Relaxed point defects in ZrSnS3 (Pnma)

Each is one defect in a periodic cell, named by the atoms that it adds and removes. Nearby atoms may have rearranged, and its site needn't be the most stable one. Unless it was free, the lattice is the bulk crystal's, which may come from another functional.

One S vacancy (S35Sn12Zr12, charge -1, atomic moments summing to 0.6 μB), relaxed in r2SCAN+rVV10:
59
Lattice="9.3025 3.7284 0 0 11.1853 0 0 0 13.8301" pbc="T T T"
S 6.202 4.669 0.088
S 6.226 8.388 0.106
S 6.221 12.133 0.116
Zr 1.451 0.937 0.643
Zr 1.476 4.667 0.664
Zr 1.471 8.389 0.661
S 9.179 6.531 1.508
S 9.171 10.255 1.497
S 9.166 13.976 1.501
Sn 4.208 2.798 2.324
Sn 4.205 10.254 2.329
Sn 4.204 6.541 2.399
S 2.517 4.657 2.993
S 2.5 8.406 2.993
S 2.521 12.116 2.975
S 7.143 4.665 3.905
S 7.304 8.364 3.965
S 7.244 12.105 3.969
Sn 8.868 14.006 4.581
Sn 8.903 6.452 4.669
Sn 8.967 10.267 4.668
S 4.495 2.757 5.431
S 4.516 6.549 5.406
S 4.54 10.243 5.436
Zr 6.107 4.663 6.193
Zr 6.178 8.382 6.224
Zr 6.156 12.122 6.303
S 1.532 4.586 6.812
S 1.56 8.468 6.804
S 7.684 14.02 7.011
S 7.677 6.477 7.054
S 7.728 10.246 7.052
Zr 3.083 6.516 7.602
Zr 3.246 2.924 7.653
Zr 3.281 10.097 7.659
S 4.826 8.31 8.442
S 4.764 12.122 8.398
S 4.782 4.707 8.458
Sn 0.877 0.908 8.649
Sn 0.406 4.571 9.314
Sn 0.428 8.491 9.312
S 2.161 2.788 9.941
S 2.044 6.522 9.903
S 2.211 10.246 9.949
S 6.74 2.79 10.829
S 6.789 6.534 10.834
S 6.731 10.263 10.849
Sn 5.063 4.678 11.379
Sn 5.06 8.369 11.457
Sn 5.034 12.133 11.497
S 0.088 0.935 12.323
S 0.084 4.67 12.337
S 0.08 8.403 12.331
Zr 7.79 6.504 13.166
Zr 7.765 10.261 13.167
Zr 7.777 14.02 13.151
S 3.037 2.803 13.718
S 3.043 6.528 13.746
S 3.035 10.25 13.725

One Zr vacancy (S36Sn12Zr11, charge -3, atomic moments summing to 0.7 μB), relaxed in r2SCAN+rVV10:
59
Lattice="9.3025 3.7284 0 0 11.1853 0 0 0 13.8301" pbc="T T T"
S 6.311 4.702 0.207
S 6.282 8.351 0.206
S 6.234 12.129 0.231
Zr 1.531 4.571 0.639
Zr 1.504 8.459 0.627
S 9.226 6.576 1.492
S 9.226 10.255 1.492
S 9.185 13.903 1.496
Sn 4.155 2.773 2.139
Sn 4.1 10.327 2.123
Sn 4.27 6.526 2.225
S 2.604 8.411 2.944
S 2.584 4.665 2.959
S 2.647 12.137 2.957
S 7.146 4.668 3.891
S 7.147 8.397 3.904
S 7.121 12.102 3.895
Sn 8.917 6.529 4.202
Sn 8.89 13.977 4.199
Sn 8.86 10.263 4.398
S 4.59 2.812 5.439
S 4.58 6.512 5.43
S 4.593 10.236 5.435
Zr 6.216 4.65 6.318
Zr 6.186 8.369 6.306
Zr 6.17 12.128 6.291
S 1.626 0.936 6.8
S 1.614 4.668 6.822
S 1.614 8.382 6.819
S 7.757 6.526 6.969
S 7.751 10.255 6.981
S 7.751 13.967 6.972
Zr 3.157 2.771 7.536
Zr 3.155 10.29 7.525
Zr 3.198 6.528 7.571
S 4.769 4.653 8.421
S 4.766 8.402 8.418
S 4.766 12.119 8.42
Sn 0.431 4.643 9.287
Sn 0.437 8.392 9.279
Sn 0.338 0.92 9.574
S 2.123 2.795 9.911
S 2.124 6.522 9.9
S 2.132 10.243 9.901
S 6.719 6.556 10.943
S 6.58 2.762 10.991
S 6.577 10.272 11
Sn 4.997 4.691 11.73
Sn 4.943 8.368 11.754
Sn 4.846 12.126 11.812
S 0.102 0.902 12.273
S 0.097 4.714 12.317
S 0.062 8.38 12.316
Zr 7.931 6.483 13.156
Zr 7.753 10.25 13.217
Zr 7.866 14.039 13.19
S 3.154 2.955 13.603
S 3.135 10.115 13.608
S 3.054 6.531 13.691

One Sn vacancy (S36Sn11Zr12, charge -1, atomic moments summing to 0.7 μB), relaxed in r2SCAN+rVV10:
59
Lattice="9.3025 3.7284 0 0 11.1853 0 0 0 13.8301" pbc="T T T"
S 6.147 4.67 0.031
S 6.157 8.384 0.051
S 6.156 12.131 0.053
Zr 1.401 0.931 0.617
Zr 1.426 4.65 0.64
Zr 1.428 8.397 0.639
S 9.12 6.533 1.469
S 9.127 10.253 1.477
S 9.117 13.976 1.473
Sn 4.165 6.531 2.347
Sn 4.154 2.793 2.367
Sn 4.156 10.271 2.39
S 2.469 4.666 2.986
S 2.468 8.388 2.99
S 2.451 12.125 2.983
S 7.376 4.656 4.008
S 7.315 8.353 3.99
S 7.328 12.126 3.985
Sn 8.969 10.237 4.656
Sn 9.036 6.52 4.759
Sn 9.035 13.971 4.753
S 4.638 2.795 5.418
S 4.626 6.499 5.405
S 4.616 10.245 5.409
Zr 6.193 12.105 6.242
Zr 6.248 4.635 6.271
Zr 6.206 8.395 6.258
S 1.694 0.938 6.669
S 1.63 4.647 6.81
S 1.627 8.388 6.798
S 7.772 6.528 7.085
S 7.766 10.242 7.063
S 7.775 13.956 7.093
Zr 3.196 6.524 7.544
Zr 3.125 2.748 7.611
Zr 3.107 10.292 7.632
S 4.786 4.668 8.383
S 4.777 8.378 8.389
S 4.799 12.105 8.409
Sn 0.538 8.508 9.325
Sn 0.574 4.502 9.352
S 2.272 2.767 9.927
S 2.151 6.513 9.885
S 2.223 10.267 9.913
S 6.701 2.788 10.8
S 6.72 6.536 10.788
S 6.712 10.254 10.814
Sn 4.998 4.655 11.304
Sn 4.99 8.392 11.343
Sn 4.986 12.116 11.355
S 0.038 0.935 12.296
S 0.037 4.679 12.313
S 0.031 8.386 12.318
Zr 7.738 6.514 13.137
Zr 7.738 14.013 13.15
Zr 7.703 10.263 13.179
S 2.992 2.802 13.717
S 2.992 6.529 13.72
S 2.994 10.255 13.728

One interstitial S atom (S37Sn12Zr12, charge -1, atomic moments summing to 0.7 μB), loosely relaxed in r2SCAN+rVV10:
61
Lattice="9.3025 3.7284 0 0 11.1853 0 0 0 13.8301" pbc="T T T"
S 6.264 4.707 0.097
S 6.299 8.344 0.086
Zr 1.692 0.944 0.5
Zr 1.706 4.636 0.467
Zr 1.124 8.392 0.917
S 7.716 12.077 1.264
S 0.059 2.799 1.379
S 0.076 6.142 1.571
S 0.022 10.627 1.563
Sn 4.49 2.772 2.224
Sn 4.227 6.608 2.218
Sn 4.191 10.167 2.22
S 2.767 4.581 2.826
S 2.716 12.175 2.846
S 2.453 8.384 3.066
S 7.158 4.651 3.939
S 7.18 8.438 3.946
S 7.342 12.126 4.148
Sn 8.843 6.54 4.497
Sn 8.948 14.078 4.717
Sn 8.965 10.192 4.752
S 4.567 2.776 5.424
S 4.516 6.536 5.413
S 4.565 10.289 5.428
Zr 6.117 4.686 6.255
Zr 6.118 8.38 6.254
Zr 6.182 12.129 6.323
S 1.559 0.941 6.803
S 1.558 4.675 6.791
S 1.535 8.391 6.82
S 7.707 6.534 6.992
S 7.683 10.207 7.121
S 7.683 14.051 7.11
Zr 3.086 2.827 7.52
Zr 3.085 10.238 7.514
Zr 3.122 6.54 7.563
S 4.701 4.668 8.406
S 4.705 8.406 8.405
S 4.695 12.133 8.396
Sn 0.378 0.938 9.401
Sn 0.352 4.665 9.354
Sn 0.377 8.41 9.448
S 2.114 2.811 9.878
S 2.089 6.526 9.891
S 2.137 10.271 9.884
S 6.8 2.824 10.845
S 6.827 6.519 10.823
S 6.875 10.197 10.804
Sn 5.165 12.065 11.024
Sn 5.103 4.676 11.471
Sn 5.13 8.381 11.482
S 0.094 0.846 12.291
S 0.117 4.708 12.269
S 0.107 8.397 12.327
Zr 7.911 6.513 13.147
Zr 7.79 10.301 13.308
Zr 7.737 13.875 13.326
S 5.839 12.048 13.468
S 3.27 2.788 13.579
S 3.006 6.686 13.709
S 2.967 10.078 13.71

One interstitial Zr atom (S36Sn12Zr13, charge +3, atomic moments summing to 0.7 μB), relaxed in r2SCAN+rVV10:
61
Lattice="9.3025 3.7284 0 0 11.1853 0 0 0 13.8301" pbc="T T T"
S 3.118 2.838 0.002
S 6.334 4.572 0.212
S 6.245 8.393 0.163
S 6.336 12.207 0.22
Zr 1.584 0.988 0.576
Zr 1.644 8.323 0.592
Zr 1.471 4.659 0.652
S 9.224 6.49 1.503
S 0.019 10.229 1.481
S 9.245 10.292 1.509
Zr 6.879 2.798 2.046
Sn 4.274 6.488 2.449
Sn 4.309 10.263 2.386
Sn 3.922 2.803 2.699
S 2.605 8.39 2.95
S 2.446 12.036 3.019
S 2.399 4.715 3.081
S 7.265 4.545 3.949
S 7.219 8.391 3.892
S 7.244 12.233 3.945
Sn 8.956 10.238 4.434
Sn 8.957 6.562 4.461
Sn 9.169 13.976 5.016
S 4.574 6.505 5.414
S 4.569 10.269 5.43
S 4.548 2.792 5.452
Zr 6.188 8.393 6.239
Zr 6.135 4.684 6.324
Zr 6.133 12.082 6.328
S 1.571 0.896 6.805
S 1.556 4.674 6.767
S 1.583 8.412 6.802
S 7.751 10.272 6.948
S 7.749 6.509 6.953
S 7.677 13.979 7.14
Zr 3.059 2.807 7.573
Zr 3.127 6.545 7.574
Zr 3.17 10.225 7.622
S 4.725 4.652 8.425
S 4.772 8.373 8.401
S 4.74 12.152 8.44
Sn 0.356 4.68 9.194
Sn 0.376 0.918 9.274
Sn 0.407 8.383 9.31
S 2.064 2.82 9.869
S 2.11 6.498 9.872
S 2.121 10.261 9.909
S 6.778 2.796 10.791
S 6.715 6.497 10.913
S 6.718 10.27 10.912
Sn 5.003 4.606 11.345
Sn 5.007 12.154 11.319
Sn 5.019 8.386 11.549
S 0.165 1.005 12.293
S 0.176 8.32 12.3
S 0.076 4.665 12.354
Zr 7.986 13.98 13.008
Zr 7.788 6.547 13.195
Zr 7.806 10.24 13.197
S 3.13 6.453 13.743
S 3.125 10.267 13.737

One interstitial Sn atom (S36Sn13Zr12, charge +3, atomic moments summing to 0.7 μB), loosely relaxed in r2SCAN+rVV10:
61
Lattice="9.3025 3.7284 0 0 11.1853 0 0 0 13.8301" pbc="T T T"
S 6.261 4.64 0.122
S 6.236 8.399 0.143
S 6.273 12.124 0.113
Zr 1.544 0.887 0.572
Zr 1.533 4.682 0.576
Zr 1.56 8.393 0.683
S 9.239 6.516 1.49
S 9.26 10.232 1.5
S 9.257 13.997 1.491
Sn 4.53 2.782 1.931
Sn 4.4 6.595 2.271
Sn 4.427 10.205 2.3
S 2.726 4.6 2.869
S 2.706 12.163 2.873
S 2.67 8.399 2.958
S 6.945 4.53 3.808
S 6.902 8.504 3.785
S 7.205 12.129 3.925
Sn 8.352 6.535 4.1
Sn 8.837 10.208 4.479
Sn 8.861 14.021 4.538
Sn 1.979 2.786 4.665
S 4.451 6.513 5.413
S 4.491 10.297 5.402
S 4.47 2.786 5.484
Zr 6.087 4.713 6.281
Zr 6.007 8.4 6.265
Zr 6.174 12.067 6.265
S 7.726 6.561 6.745
S 1.599 4.565 6.837
S 1.511 8.411 6.77
S 1.603 1.031 6.863
S 7.679 10.198 6.973
S 7.646 14.017 6.978
Zr 3.044 6.557 7.569
Zr 3.08 10.255 7.58
Zr 3.229 2.801 7.886
S 4.682 8.39 8.41
S 4.767 4.748 8.452
S 4.78 12.065 8.452
Sn 0.311 8.4 9.232
Sn 0.326 4.618 9.332
Sn 0.348 0.956 9.404
S 1.998 6.519 9.869
S 2.038 10.251 9.888
S 2.095 2.809 10.064
S 6.798 2.802 10.835
S 6.755 6.543 10.847
S 6.799 10.226 10.855
Sn 5.103 12.101 11.449
Sn 5.075 4.651 11.495
Sn 5.053 8.405 11.525
S 0.104 0.963 12.316
S 0.096 4.648 12.321
S 0.139 8.377 12.339
Zr 7.746 6.535 13.137
Zr 7.845 13.955 13.136
Zr 7.828 10.271 13.157
S 3.062 2.793 13.583
S 3.114 6.522 13.708
S 3.126 10.253 13.717

S in place of one Zr atom (S37Sn12Zr11, charge -2), loosely relaxed in r2SCAN+rVV10:
60
Lattice="9.3025 3.7284 0 0 11.1853 0 0 0 13.8301" pbc="T T T"
S 6.381 4.642 0.144
S 6.289 8.424 0.059
S 6.39 12.185 0.146
Zr 1.773 8.371 0.56
Zr 1.564 4.579 0.662
S 0.006 6.638 1.435
S 8.963 6.958 1.515
S 0.018 10.061 1.61
S 0.986 0.734 1.909
Sn 4.493 10.166 2.001
Sn 4.206 2.664 2.066
Sn 4.422 6.389 2.183
S 2.828 8.328 2.834
S 2.649 4.588 2.929
S 2.628 11.793 3.118
S 7.079 4.63 3.891
S 7.042 8.419 3.913
S 7.09 12.131 3.933
Sn 8.791 6.528 4.312
Sn 8.778 10.256 4.46
Sn 8.787 13.982 4.599
S 4.478 2.79 5.422
S 4.481 6.539 5.413
S 4.492 10.254 5.435
Zr 6.073 4.681 6.27
Zr 6.091 8.391 6.295
Zr 6.063 12.114 6.283
S 1.513 0.939 6.817
S 1.521 4.674 6.798
S 1.526 8.403 6.805
S 7.651 6.522 6.972
S 7.665 10.263 7.004
S 7.616 13.995 7.049
Zr 3.059 2.783 7.536
Zr 3.07 10.299 7.545
Zr 3.097 6.534 7.551
S 4.681 4.664 8.408
S 4.682 8.406 8.416
S 4.682 12.136 8.429
Sn 0.351 4.658 9.285
Sn 0.366 8.412 9.302
Sn 0.318 0.951 9.579
S 2.081 2.833 9.907
S 2.061 6.532 9.873
S 2.087 10.258 9.905
S 6.773 2.803 10.856
S 6.738 6.558 10.88
S 6.701 10.312 10.887
Sn 5.091 4.679 11.605
Sn 5.01 8.44 11.585
Sn 5.019 12.161 11.706
S 0.157 4.699 12.276
S 0.197 8.402 12.288
S 0.204 0.962 12.357
Zr 7.96 14.052 13.041
Zr 7.932 6.526 13.139
Zr 7.879 10.277 13.143
S 3.206 6.445 13.63
S 3.22 10.18 13.603
S 3.056 2.813 13.674

S in place of one Zr atom (S37Sn12Zr11, charge -1, atomic moments summing to 0.7 μB), relaxed in r2SCAN+rVV10:
60
Lattice="9.3025 3.7284 0 0 11.1853 0 0 0 13.8301" pbc="T T T"
S 6.325 4.625 0.141
S 6.36 12.175 0.149
S 6.288 8.41 0.158
Zr 1.737 8.303 0.558
Zr 1.548 4.554 0.681
S 1.318 0.648 1.305
S 9.289 10.324 1.471
S 9.064 6.734 1.555
S 0.031 10.227 1.559
Sn 4.456 10.151 1.996
Sn 4.235 2.73 2.079
Sn 4.378 6.414 2.286
S 2.767 8.359 2.862
S 2.626 4.593 2.958
S 2.463 11.915 2.971
S 7.15 4.646 3.938
S 7.073 8.435 3.907
S 7.181 12.175 3.94
Sn 8.802 6.576 4.457
Sn 8.816 10.265 4.516
Sn 8.853 14.014 4.725
S 4.48 2.802 5.421
S 4.477 6.543 5.414
S 4.475 10.284 5.412
Zr 6.075 4.693 6.263
Zr 6.073 8.415 6.275
Zr 6.066 12.126 6.258
S 1.508 0.956 6.834
S 1.516 4.677 6.818
S 1.522 8.411 6.807
S 7.636 6.553 7
S 7.652 10.274 7.006
S 7.615 14.003 7.079
Zr 3.076 2.808 7.561
Zr 3.085 6.538 7.572
Zr 3.082 10.298 7.563
S 4.685 4.681 8.413
S 4.682 8.415 8.412
S 4.693 12.14 8.422
Sn 0.356 4.662 9.313
Sn 0.364 8.412 9.292
Sn 0.341 0.963 9.468
S 2.087 2.829 9.919
S 2.061 6.542 9.893
S 2.077 10.266 9.904
S 6.736 2.793 10.826
S 6.734 6.546 10.894
S 6.701 10.276 10.915
Sn 5.056 4.672 11.588
Sn 5.012 8.412 11.617
Sn 5.013 12.141 11.651
S 0.149 0.95 12.343
S 0.13 4.675 12.319
S 0.169 8.392 12.313
Zr 7.898 14.034 13.018
Zr 7.899 6.483 13.149
Zr 7.863 10.262 13.179
S 3.248 10.083 13.557
S 3.071 2.827 13.672
S 3.193 6.424 13.679

S in place of one Sn atom (S37Sn11Zr12, charge +1, atomic moments summing to 0.7 μB), loosely relaxed in r2SCAN+rVV10:
60
Lattice="9.3025 3.7284 0 0 11.1853 0 0 0 13.8301" pbc="T T T"
S 6.278 4.653 0.136
S 6.288 8.405 0.129
S 6.285 12.08 0.126
Zr 1.574 0.916 0.725
Zr 1.566 4.651 0.684
Zr 1.562 8.374 0.686
S 9.25 6.517 1.531
S 9.254 10.235 1.524
S 9.251 13.968 1.532
Sn 4.317 2.793 2.289
Sn 4.308 10.231 2.303
Sn 4.293 6.515 2.358
S 2.607 4.636 2.989
S 2.6 8.384 2.996
S 2.641 12.111 2.995
S 7.172 12.111 3.93
S 7.123 4.667 3.977
S 7.114 8.398 3.973
Sn 8.829 6.537 4.516
Sn 8.866 10.237 4.53
Sn 8.858 14.004 4.562
S 4.591 2.806 5.356
S 4.589 10.242 5.36
S 4.51 6.516 5.484
Zr 6.133 4.682 6.336
Zr 6.104 8.341 6.322
Zr 6.189 12.123 6.26
S 1.614 0.932 6.544
S 1.483 4.644 6.803
S 1.495 8.404 6.768
S 7.694 6.523 7.073
S 7.708 10.248 7.085
S 7.704 13.99 7.067
Zr 3.102 2.741 7.335
Zr 3.103 10.315 7.347
Zr 3.024 6.52 7.624
S 4.66 12.125 8.342
S 4.597 4.602 8.427
S 4.596 8.454 8.425
Sn 0.164 4.62 9.137
Sn 0.142 8.439 9.071
S 0.817 0.936 9.68
S 2.016 2.583 9.847
S 1.833 6.54 9.839
S 2.007 10.463 9.848
S 6.819 10.238 10.847
S 6.809 2.804 10.858
S 6.791 6.502 10.86
Sn 5.101 4.644 11.534
Sn 5.116 8.373 11.532
Sn 5.137 12.116 11.519
S 0.157 4.63 12.343
S 0.132 0.925 12.42
S 0.156 8.4 12.351
Zr 7.834 6.53 13.193
Zr 7.891 10.243 13.167
Zr 7.837 13.957 13.197
S 3.105 2.782 13.703
S 3.123 6.514 13.731
S 3.106 10.241 13.706

Zr in place of one S atom (S35Sn12Zr13, charge +2), loosely relaxed in r2SCAN+rVV10:
60
Lattice="9.3025 3.7284 0 0 11.1853 0 0 0 13.8301" pbc="T T T"
S 6.233 8.406 0.113
S 6.233 12.088 0.11
S 6.242 4.645 0.164
Zr 1.435 0.909 0.501
Zr 1.518 4.664 0.709
Zr 1.531 8.37 0.692
S 9.25 6.448 1.517
S 9.215 10.25 1.517
S 9.247 14.024 1.517
Sn 4.15 2.598 2.158
Sn 4.28 10.331 2.167
Sn 4.276 6.518 2.34
S 2.602 4.574 2.969
S 2.593 8.464 2.965
S 7.086 4.639 3.887
S 7.223 8.374 3.902
S 7.279 12.138 3.96
Sn 8.859 6.471 4.41
Sn 8.878 14.053 4.438
Sn 8.968 10.215 4.51
Zr 2.881 12.062 4.68
S 4.547 10.323 5.307
S 4.428 2.679 5.395
S 4.506 6.544 5.4
Zr 6.05 8.441 6.228
Zr 6.175 4.823 6.255
Zr 6.273 12.155 6.332
S 1.578 0.99 6.822
S 1.584 4.657 6.85
S 1.57 8.39 6.791
S 7.709 6.586 6.946
S 7.691 10.228 6.99
S 7.716 14.066 6.953
Zr 3.172 10.236 7.508
Zr 3.113 6.56 7.61
Zr 3.141 2.862 7.739
S 4.778 4.668 8.392
S 4.751 8.385 8.442
S 4.767 12.105 8.405
Sn 0.354 4.672 9.274
Sn 0.421 8.403 9.294
Sn 0.285 0.876 9.537
S 2.039 2.771 9.949
S 2.096 6.512 9.916
S 2.098 10.279 9.868
S 6.802 10.236 10.831
S 6.766 2.823 10.887
S 6.74 6.501 10.892
Sn 5.042 8.404 11.407
Sn 5.084 12.086 11.417
Sn 5.029 4.657 11.602
S 0.104 0.929 12.285
S 0.105 4.633 12.368
S 0.108 8.402 12.354
Zr 7.836 10.236 13.145
Zr 7.733 6.578 13.204
Zr 7.753 13.921 13.193
S 3.039 2.771 13.66
S 3.069 6.513 13.732
S 3.058 10.257 13.684

Zr in place of one S atom (S35Sn12Zr13, charge +4), loosely relaxed in r2SCAN+rVV10:
60
Lattice="9.3025 3.7284 0 0 11.1853 0 0 0 13.8301" pbc="T T T"
S 3.1 10.296 0.036
S 6.208 4.605 0.198
S 6.217 8.424 0.225
S 6.229 12.124 0.152
Zr 1.498 4.689 0.61
Zr 1.479 0.901 0.694
Zr 1.547 8.395 0.729
S 9.213 6.549 1.538
S 9.249 10.22 1.543
S 9.208 13.978 1.544
Sn 4.623 2.768 1.882
Sn 4.439 6.675 2.373
Sn 4.27 10.292 2.569
S 2.76 4.662 2.94
S 2.511 1.054 3.059
S 2.6 8.384 3.053
S 7.056 4.518 3.906
S 7.071 8.376 3.879
S 7.223 12.053 4.014
Sn 8.553 6.435 4.359
Sn 8.928 10.173 4.507
Sn 8.906 13.935 4.558
Zr 2.264 3.02 4.696
S 4.563 6.447 5.417
S 4.597 2.665 5.483
S 4.529 10.193 5.523
Zr 6.157 4.636 6.322
Zr 6.165 8.291 6.272
Zr 6.249 11.995 6.38
S 1.65 4.523 6.646
S 1.585 8.35 6.79
S 7.775 6.437 6.977
S 7.762 10.12 7.027
S 7.715 13.942 7.063
Zr 3.087 6.416 7.54
Zr 3.286 9.92 7.74
Zr 3.339 2.891 7.773
S 4.658 12.001 8.439
S 4.792 4.703 8.505
S 4.801 8.205 8.483
Sn 0.322 8.288 9.182
Sn 0.23 4.574 9.527
Sn 0.06 0.836 9.67
S 1.933 2.65 9.833
S 2.021 6.411 9.838
S 1.935 10.242 9.825
S 6.77 2.8 10.883
S 6.743 10.209 10.925
S 6.677 6.535 10.991
Sn 5.04 12.101 11.437
Sn 4.998 4.617 11.551
Sn 4.973 8.413 11.679
S 0.071 0.967 12.386
S 0.07 4.633 12.354
S 0.123 8.376 12.391
Zr 7.795 10.288 13.208
Zr 7.819 13.927 13.182
Zr 7.696 6.532 13.274
S 3.03 2.779 13.664
S 3.11 6.528 13.793

Zr in place of one S atom (S35Sn12Zr13, charge +6), loosely relaxed in r2SCAN+rVV10:
60
Lattice="9.3025 3.7284 0 0 11.1853 0 0 0 13.8301" pbc="T T T"
S 6.241 4.57 0.142
S 6.256 12.095 0.128
S 6.209 8.385 0.204
Zr 1.537 4.648 0.631
Zr 1.556 0.875 0.655
Zr 1.589 8.323 0.752
S 9.218 6.482 1.468
S 9.268 10.189 1.544
S 9.265 13.951 1.517
Sn 4.614 2.771 1.891
Sn 4.474 10.174 2.129
Sn 4.411 6.506 2.382
S 2.678 4.506 2.984
S 2.755 8.398 3.006
S 2.69 12.148 2.967
S 7.095 4.512 3.869
S 7.036 8.398 3.94
S 7.19 12.005 4.038
Sn 8.62 6.453 4.102
Sn 8.974 13.917 4.354
Sn 8.961 10.151 4.502
Zr 2.334 2.724 4.786
S 4.717 2.645 5.494
S 4.678 6.421 5.451
Zr 6.255 4.616 6.318
Zr 6.378 8.1 6.388
Zr 6.526 12.198 6.444
S 1.793 0.96 6.578
S 1.794 4.411 6.641
S 1.536 8.281 6.807
S 7.911 6.373 7.002
S 7.742 10.113 7.015
S 7.94 14.022 7.08
Zr 3.162 6.502 7.538
Zr 2.884 10.179 7.756
Zr 3.307 2.701 7.923
S 4.694 8.449 8.246
S 4.794 11.846 8.283
S 4.824 4.621 8.446
Sn 0.328 8.168 9.345
Sn 0.364 4.564 9.595
Sn 0.046 0.896 9.689
S 2.176 6.402 9.867
S 1.901 10.205 9.931
S 2.067 2.64 10.015
S 6.839 2.774 10.845
S 6.707 6.513 10.902
S 6.786 10.176 10.902
Sn 5.032 4.592 11.514
Sn 5.113 12.075 11.486
Sn 4.998 8.384 11.603
S 0.097 0.943 12.37
S 0.097 4.599 12.357
S 0.159 8.326 12.387
Zr 7.85 13.904 13.144
Zr 7.681 6.498 13.201
Zr 7.828 10.242 13.18
S 3.056 2.754 13.621
S 3.106 10.223 13.707
S 3.143 6.466 13.798

Zr in place of one S atom (S35Sn12Zr13, charge -2), loosely relaxed in r2SCAN+rVV10:
60
Lattice="9.3025 3.7284 0 0 11.1853 0 0 0 13.8301" pbc="T T T"
S 6.273 4.648 0.089
S 6.255 8.409 0.093
S 6.259 12.09 0.074
Zr 1.452 0.93 0.548
Zr 1.521 4.662 0.697
Zr 1.531 8.368 0.683
S 9.24 6.456 1.53
S 9.208 10.252 1.506
S 9.241 14.018 1.505
Sn 4.204 2.668 2.3
Sn 4.205 10.375 2.315
Sn 4.229 6.515 2.54
S 2.518 4.598 3.006
S 2.524 8.434 2.996
S 7.203 4.675 3.924
S 7.302 8.374 3.947
S 7.273 12.135 3.896
Sn 8.851 14.028 4.63
Sn 8.895 6.477 4.7
Sn 8.928 10.261 4.699
Zr 2.918 12.128 4.789
S 4.442 2.883 5.281
S 4.449 10.196 5.278
S 4.516 6.53 5.444
Zr 5.947 12.131 6.11
Zr 6.061 4.526 6.237
Zr 6.071 8.531 6.222
S 1.593 4.657 6.767
S 1.612 8.401 6.775
S 1.487 0.924 6.88
S 7.629 6.525 6.979
S 7.682 10.31 7.027
S 7.701 13.947 6.995
Zr 3.212 2.73 7.517
Zr 3.224 10.333 7.517
Zr 3.114 6.531 7.598
S 4.741 4.666 8.453
S 4.752 8.386 8.451
S 4.82 12.126 8.46
Sn 0.367 4.628 9.11
Sn 0.379 8.437 9.124
Sn 0.332 0.935 9.5
S 2.069 2.798 9.855
S 2.013 6.524 9.872
S 2.075 10.274 9.863
S 6.837 2.803 10.838
S 6.834 10.24 10.815
S 6.813 6.518 10.856
Sn 5.082 4.647 11.345
Sn 5.08 8.394 11.303
Sn 5.108 12.104 11.309
S 0.147 0.938 12.304
S 0.131 8.399 12.344
S 0.125 4.632 12.356
Zr 7.76 6.571 13.231
Zr 7.865 10.236 13.165
Zr 7.778 13.935 13.211
S 3.06 2.777 13.722
S 3.069 10.267 13.735
S 3.082 6.508 13.782

Zr in place of one S atom (S35Sn12Zr13, charge +3, atomic moments summing to 0.6 μB), loosely relaxed in r2SCAN+rVV10:
60
Lattice="9.3025 3.7284 0 0 11.1853 0 0 0 13.8301" pbc="T T T"
S 3.123 10.276 0.027
S 6.234 4.61 0.194
S 6.241 8.416 0.212
S 6.245 12.108 0.156
Zr 1.508 4.677 0.617
Zr 1.508 0.887 0.684
Zr 1.554 8.392 0.726
S 9.235 6.534 1.533
S 9.259 10.213 1.539
S 9.222 13.979 1.543
Sn 4.574 2.749 1.951
Sn 4.429 6.649 2.404
Sn 4.31 10.257 2.574
S 2.768 4.622 2.948
S 2.55 1.04 3.042
S 2.589 8.375 3.053
S 7.046 4.53 3.899
S 7.06 8.391 3.885
S 7.271 12.055 4.009
Sn 8.533 6.44 4.399
Sn 8.936 10.136 4.573
Sn 8.901 13.967 4.609
Zr 2.187 2.968 4.725
S 4.526 6.455 5.413
S 4.582 2.685 5.463
S 4.501 10.242 5.501
Zr 6.124 4.641 6.314
Zr 6.108 8.331 6.266
Zr 6.23 12.036 6.335
S 1.626 4.523 6.703
S 1.567 8.356 6.777
S 7.737 6.465 6.969
S 7.725 10.137 7.043
S 7.71 13.967 7.078
Zr 3.073 6.419 7.557
Zr 3.271 9.949 7.724
Zr 3.33 2.883 7.76
S 4.671 12.008 8.447
S 4.794 4.702 8.505
S 4.784 8.22 8.491
Sn 0.296 8.299 9.147
Sn 0.235 4.578 9.452
Sn 0.052 0.858 9.651
S 1.925 2.653 9.825
S 1.995 6.428 9.845
S 1.908 10.256 9.802
S 6.768 2.796 10.89
S 6.773 10.202 10.904
S 6.716 6.52 10.965
Sn 5.066 12.083 11.442
Sn 5.027 4.624 11.571
Sn 5.022 8.395 11.641
S 0.094 4.635 12.347
S 0.085 0.95 12.382
S 0.137 8.373 12.386
Zr 7.813 10.28 13.205
Zr 7.828 13.92 13.194
Zr 7.729 6.531 13.27
S 3.052 2.772 13.662
S 3.12 6.521 13.801
